Relaxed crystal structures

Sb2TeSe2 (R-3m), relaxed in vdW-DF-cx:
{"group": "R-3m", "cell": {"a": 4.115, "c": 28.832}, "sites": [["Sb", "6c", 0, 0, 0.4047], ["Te", "3a", 0, 0, 0], ["Se", "6c", 0, 0, 0.2093]]}

KSbTe2 (C2/c), relaxed in vdW-DF-cx:
{"group": "C2/c", "cell": {"a": 9.089, "b": 10.106, "c": 7.714, "beta": 120.34}, "sites": [["K", "4e", 0, 0.6573, 0.25], ["Sb", "4e", 0, 0.0843, 0.25], ["Te", "8f", 0.2295, 0.9122, 0.2162]]}

KSbTeSe (P21/m), relaxed in vdW-DF-cx:
{"group": "P2_1/m", "cell": {"a": 4.614, "b": 4.36, "c": 13.054, "beta": 84.55}, "sites": [["K", "2e", 0.2322, 0.25, 0.6182], ["Sb", "2e", 0.3315, 0.25, 0.1637], ["Te", "2e", 0.2436, 0.25, 0.8872], ["Se", "2e", 0.2763, 0.25, 0.3596]]}

BaSbSe2S (P21/c), relaxed in vdW-DF-cx:
{"group": "P2_1/a", "cell": {"a": 8.392, "b": 4.299, "c": 15.286, "beta": 91.3}, "sites": [["Ba", "4e", 0.1377, 0.7362, 0.1689], ["Sb", "4e", 0.3756, 0.249, 0.3861], ["Se", "4e", 0.1672, 0.7494, 0.3955], ["Se", "4e", 0.1161, 0.1876, 0.0003], ["S", "4e", 0.3885, 0.2487, 0.2257]]}

KSbTeSe (P21/c), relaxed in vdW-DF-cx:
{"group": "P2_1/c", "cell": {"a": 13.039, "b": 6.363, "c": 6.378, "beta": 94.2}, "sites": [["K", "4e", 0.1181, 0.0158, 0.2576], ["Sb", "4e", 0.3361, 0.5267, 0.2951], ["Te", "4e", 0.3857, 0.5203, 0.7504], ["Se", "4e", 0.1404, 0.5178, 0.2622]]}

KSbTeSe (Pbcm), relaxed in vdW-DF-cx:
{"group": "Pbcm", "cell": {"a": 12.985, "b": 6.358, "c": 6.26}, "sites": [["K", "4d", 0.1165, 0.0194, 0.25], ["Sb", "4d", 0.3382, 0.5321, 0.25], ["Te", "4d", 0.3839, 0.9853, 0.25], ["Se", "4d", 0.1423, 0.5212, 0.25]]}

BaSbSeS2 (P21/c), relaxed in vdW-DF-cx:
{"group": "P2_1/c", "cell": {"a": 15.079, "b": 6.08, "c": 5.996, "beta": 81.89}, "sites": [["Ba", "4e", 0.162, 0.0051, 0.9448], ["Sb", "4e", 0.3884, 0.4675, 0.8257], ["Se", "4e", 0.0014, 0.6424, 0.142], ["S", "4e", 0.2273, 0.507, 0.9206], ["S", "4e", 0.389, 0.4454, 0.3914]]}

BaSbS3 (P21/c), relaxed in vdW-DF-cx:
{"group": "P2_1/c", "cell": {"a": 14.914, "b": 6.017, "c": 5.925, "beta": 82.16}, "sites": [["Ba", "4e", 0.1494, 0.0052, 0.9508], ["Sb", "4e", 0.3852, 0.4708, 0.8269], ["S", "4e", 0.0015, 0.6251, 0.1247], ["S", "4e", 0.2237, 0.5081, 0.9241], ["S", "4e", 0.3862, 0.4477, 0.3954]]}

TlSbSeS (P21/m), relaxed in vdW-DF-cx:
{"group": "P2_1/m", "cell": {"a": 4.177, "b": 4.158, "c": 12.411, "beta": 84.63}, "sites": [["Tl", "2e", 0.3374, 0.25, 0.6086], ["Sb", "2e", 0.1908, 0.25, 0.144], ["Se", "2e", 0.2632, 0.25, 0.8742], ["S", "2e", 0.1676, 0.25, 0.3388]]}

Tl2Sb2TeSeS2 (P-1), relaxed in vdW-DF-cx:
{"group": "P-1", "cell": {"a": 12.51, "b": 6.14, "c": 6.128, "alpha": 92.22, "beta": 81.28, "gamma": 96.46}, "sites": [["Tl", "2i", 0.1119, 0.9059, 0.3434], ["Tl", "2i", 0.1075, 0.3843, 0.8489], ["Sb", "2i", 0.3568, 0.4584, 0.317], ["Sb", "2i", 0.3388, 0.9133, 0.7756], ["Te", "2i", 0.3795, -0.0372, 0.2718], ["S", "2i", 0.3648, 0.4985, 0.7337], ["Se", "2i", 0.1511, 0.4143, 0.3339], ["S", "2i", 0.1435, 0.8949, 0.8335]]}

Tl2Sb2TeSe2S (P-1), relaxed in vdW-DF-cx:
{"group": "P-1", "cell": {"a": 12.567, "b": 6.186, "c": 6.181, "alpha": 92.25, "beta": 81.89, "gamma": 97.21}, "sites": [["Tl", "2i", 0.1122, 0.9144, 0.3403], ["Tl", "2i", 0.1075, 0.3942, 0.8444], ["Sb", "2i", 0.3552, 0.467, 0.3192], ["Sb", "2i", 0.3462, 0.9195, 0.7748], ["Te", "2i", 0.3776, -0.0272, 0.2748], ["S", "2i", 0.3654, 0.5071, 0.7313], ["Se", "2i", 0.1504, 0.4216, 0.3319], ["Se", "2i", 0.1397, 0.9035, 0.8327]]}

Tl2Sb2SeS3 (P-1), relaxed in vdW-DF-cx:
{"group": "P-1", "cell": {"a": 12.463, "b": 5.859, "c": 5.863, "alpha": 91.45, "beta": 86.7, "gamma": 93.52}, "sites": [["Tl", "2i", 0.1081, 0.9833, 0.2707], ["Tl", "2i", 0.1047, 0.4786, 0.7694], ["Sb", "2i", 0.3616, 0.4918, 0.2768], ["Sb", "2i", 0.3579, 0.9738, 0.7431], ["Se", "2i", 0.3757, 1.0168, 0.2585], ["S", "2i", 0.369, 0.5321, 0.715], ["S", "2i", 0.1689, 0.4869, 0.2653], ["S", "2i", 0.1643, 0.9819, 0.7683]]}

Tl2Sb2SeS3 (P-1), relaxed in r2SCAN:
{"group": "P-1", "cell": {"a": 12.896, "b": 6.154, "c": 6.035, "alpha": 88.55, "beta": 89.13, "gamma": 96.49}, "sites": [["Tl", "2i", 0.1099, 0.9679, 0.3013], ["Tl", "2i", 0.1075, 0.4669, 0.8], ["Sb", "2i", 0.3492, 0.5461, 0.2582], ["Sb", "2i", 0.3484, 0.98, 0.7711], ["Se", "2i", 0.3646, -0.0248, 0.3227], ["S", "2i", 0.3604, 0.5795, 0.8381], ["S", "2i", 0.1654, 0.4672, 0.3044], ["S", "2i", 0.1643, 0.9773, 0.8051]]}

Tl4Sb4TeS7 (P1), relaxed in vdW-DF-cx:
{"group": "P1", "cell": {"a": 12.464, "b": 5.97, "c": 6.026, "alpha": 89.82, "beta": 82.31, "gamma": 96.45}, "sites": [["Tl", "1a", 0.109, 0.958, 0.299], ["Tl", "1a", 0.103, 0.447, 0.8075], ["Tl", "1a", 0.8888, 0.0314, 0.7152], ["Tl", "1a", 0.89, 0.5444, 0.2272], ["Sb", "1a", 0.3529, 0.5025, 0.2909], ["Sb", "1a", 0.3505, 0.9587, 0.7416], ["Sb", "1a", 0.6342, 0.5169, 0.7381], ["Sb", "1a", 0.6544, 0.0204, 0.2906], ["Te", "1a", 0.3827, 0.0145, 0.2282], ["S", "1a", 0.3602, 0.528, 0.7158], ["S", "1a", 0.1589, 0.4638, 0.2976], ["S", "1a", 0.1562, 0.9544, 0.7915], ["S", "1a", 0.6285, 0.951, 0.7149], ["S", "1a", 0.6335, 0.4532, 0.3215], ["S", "1a", 0.8272, 0.5229, 0.7393], ["S", "1a", 0.8496, 0.0404, 0.2185]]}

Tl4Sb4TeS7 (R3m), relaxed in vdW-DF-cx:
{"group": "R3m", "cell": {"a": 8.108, "c": 22.409}, "sites": [["Tl", "3a", 0, 0, 0], ["Tl", "9b", 0.5132, 0.4868, 0.0072], ["Sb", "3a", 0, 0, 0.4879], ["Sb", "9b", 0.4922, 0.5078, 0.5029], ["Te", "3a", 0, 0, 0.2526], ["S", "9b", 0.5095, 0.4905, 0.2327], ["S", "3a", 0, 0, 0.7703], ["S", "9b", 0.5088, 0.4912, 0.7603]]}

Tl4Sb4TeS7 (P1), relaxed in vdW-DF-cx:
{"group": "P1", "cell": {"a": 6.058, "b": 6.31, "c": 11.621, "alpha": 95.94, "beta": 86.61, "gamma": 101.36}, "sites": [["Tl", "1a", 0.5, 0.5, 0.389], ["Tl", "1a", -0.1063, 0.4969, 0.1374], ["Tl", "1a", 0.458, 0.0961, 0.6994], ["Tl", "1a", 0.1221, 0.1095, 0.9564], ["Sb", "1a", -0.0769, 0.0646, 0.4394], ["Sb", "1a", 0.5343, 0.993, 0.1658], ["Sb", "1a", 0.0014, 0.59, 0.6432], ["Sb", "1a", 0.4773, 0.601, 0.8916], ["Te", "1a", 0.3953, 0.9832, 0.4246], ["S", "1a", 0.9301, -0.0341, 0.2009], ["S", "1a", -0.0029, 0.4484, 0.406], ["S", "1a", 0.391, 0.6023, 0.1289], ["S", "1a", 0.5937, 0.6258, 0.6578], ["S", "1a", 0.0781, 0.6457, 0.8756], ["S", "1a", 0.9553, 0.2007, 0.6662], ["S", "1a", 0.6347, 0.9879, 0.9326]]}
